Relaxed point defects in HgBeTe2 (I-42d)

Each is one defect in a periodic cell, named by the atoms that it adds and removes. Nearby atoms may have rearranged, and its site needn't be the most stable one. Unless it was free, the lattice is the bulk crystal's, which may come from another functional.

One interstitial H atom (Be12HHg12Te24, charge +1), loosely relaxed in r2SCAN:
49
Lattice="3.0799 -9.2396 -5.9397 3.0799 9.2396 -5.9397 9.2396 -3.0799 5.9397" pbc="T T T"
Hg 6.175 -3.11 -8.883
Be 9.297 -0.096 -8.869
Hg 5.697 3.401 -8.463
Te 4.628 -4.986 -7.43
Te 7.712 -1.257 -7.415
Te 4.567 1.145 -7.382
Be 6.234 -6.176 -6.013
Hg 3.129 -3.102 -5.951
Hg 9.249 -3.125 -5.92
Be 12.295 -0.051 -5.938
Be 6.183 -0.037 -5.939
Hg 9.269 3.003 -5.881
Be 6.157 6.14 -5.935
Te 5.09 -7.922 -4.636
Te 7.377 -4.672 -4.457
Te 4.944 -1.56 -4.46
Te 11.088 -1.565 -4.45
Te 7.38 1.502 -4.452
Te 4.938 4.601 -4.459
Te 13.511 -4.692 -4.421
H 4.139 -6.871 -3.711
Hg 9.252 -6.191 -2.974
Be 6.157 -3.113 -3.012
Be 12.284 -3.119 -2.992
Hg 3.089 -0.015 -2.98
Hg 9.24 -0.024 -2.953
Be 6.171 3.059 -2.995
Be 12.276 3.086 -2.99
Hg 9.246 6.123 -2.925
Te 10.78 -10.472 -1.477
Te 7.712 -8.05 -1.488
Te 10.783 -4.347 -1.482
Te 1.547 -1.89 -1.51
Te 7.695 -1.903 -1.508
Te 4.667 1.808 -1.509
Te 10.782 1.834 -1.487
Te 7.696 4.266 -1.484
Te 4.662 -4.324 -1.448
Hg 12.174 6.011 -0.097
Be 9.231 -3.118 -0.027
Hg 6.196 -0.053 0.011
Be 9.228 3.031 -0.011
Hg 12.268 -0.007 0.073
Te 10.398 -7.659 1.432
Te 7.995 -4.616 1.479
Te 4.323 -1.59 1.486
Te 10.437 -1.593 1.491
Te 8.019 1.504 1.485
Be 9.241 -0.035 2.958

One interstitial H atom (Be12HHg12Te24, charge -1), loosely relaxed in r2SCAN:
49
Lattice="3.0799 -9.2396 -5.9397 3.0799 9.2396 -5.9397 9.2396 -3.0799 5.9397" pbc="T T T"
Hg 6.183 0.002 -11.672
Hg 6.148 -3.107 -8.907
Be 9.135 -0.041 -8.885
Hg 6.229 2.947 -8.937
Te 4.494 -4.918 -7.453
Te 7.68 -1.279 -7.368
Te 4.593 1.178 -7.411
H 7.516 -4.522 -7.337
Be 6.758 -5.38 -6.617
Be 6.125 6.118 -5.958
Be 6.133 -0.041 -5.939
Be 12.314 -0.031 -5.93
Hg 3.072 3.038 -5.914
Hg 9.249 3.06 -5.946
Hg 9.203 -3.138 -5.806
Te 5.011 -7.718 -4.464
Te 7.397 1.496 -4.477
Te 4.932 4.581 -4.477
Te 13.467 -4.647 -4.449
Te 4.908 -1.548 -4.422
Te 11.098 -1.545 -4.42
Te 7.349 -4.655 -4.333
Be 12.282 -3.114 -2.951
Be 6.172 3.014 -3.009
Be 12.293 3.045 -2.955
Hg 9.226 -6.21 -2.893
Be 6.126 -3.082 -2.934
Hg 3.019 -0.028 -2.913
Hg 9.215 -0.036 -2.94
Hg 9.201 6.137 -2.894
Te 7.669 -8.081 -1.467
Te 4.593 -4.334 -1.476
Te 4.652 1.806 -1.543
Te 10.76 1.822 -1.459
Te 7.661 4.26 -1.467
Te 10.777 -10.517 -1.442
Te 10.745 -4.318 -1.441
Te 1.479 -1.878 -1.448
Te 7.648 -1.857 -1.438
Be 9.194 -3.098 0.02
Be 9.202 3.051 -0.011
Hg 12.274 -6.185 0.077
Hg 6.07 -0.028 0.08
Te 10.441 -7.763 1.543
Te 7.991 -4.637 1.512
Te 4.236 -1.602 1.532
Te 10.417 -1.563 1.508
Te 7.969 1.52 1.489
Be 9.169 -0.031 2.972

One interstitial H atom (Be12HHg12Te24, atomic moments summing to 0.6 μB), loosely relaxed in r2SCAN:
49
Lattice="3.0799 -9.2396 -5.9397 3.0799 9.2396 -5.9397 9.2396 -3.0799 5.9397" pbc="T T T"
Hg 6.158 -3.12 -8.867
Be 9.286 -0.086 -8.888
Hg 5.894 3.234 -8.748
Te 4.62 -4.993 -7.397
Te 7.7 -1.251 -7.417
Te 4.544 1.147 -7.357
Be 6.249 -6.206 -6.008
Hg 3.093 -3.129 -5.892
Hg 9.228 -3.123 -5.912
Be 6.148 -0.038 -5.938
Be 12.277 -0.033 -5.939
Hg 9.24 3.045 -5.925
Hg 3.059 3.072 -5.885
Be 6.162 6.15 -5.936
Te 5.178 -7.985 -4.69
Te 7.387 1.5 -4.462
Te 7.364 -4.678 -4.437
Te 13.516 -4.673 -4.414
Te 4.948 -1.574 -4.442
Te 11.089 -1.571 -4.445
Te 4.944 4.615 -4.45
H 4.039 -6.884 -3.807
Be 6.155 -3.111 -2.963
Be 12.287 -3.117 -2.957
Hg 3.086 -0.022 -2.961
Be 6.197 3.068 -3.006
Be 12.265 3.092 -2.978
Hg 9.249 6.129 -2.987
Hg 9.241 -6.187 -2.943
Hg 9.246 -0.017 -2.947
Te 10.77 -10.473 -1.454
Te 7.684 -8.052 -1.491
Te 10.782 -4.351 -1.468
Te 1.534 -1.899 -1.509
Te 7.713 -1.89 -1.494
Te 4.694 1.826 -1.537
Te 10.774 1.844 -1.469
Te 7.699 4.28 -1.477
Te 4.653 -4.282 -1.427
Hg 12.224 6.056 -0.052
Be 9.243 -3.111 -0.006
Hg 6.187 -0.039 0.012
Be 9.22 3.046 0.005
Te 10.33 -7.644 1.448
Te 8.006 -4.625 1.482
Te 4.322 -1.584 1.497
Te 10.441 -1.574 1.511
Te 8.017 1.511 1.503
Be 9.228 -0.035 2.987
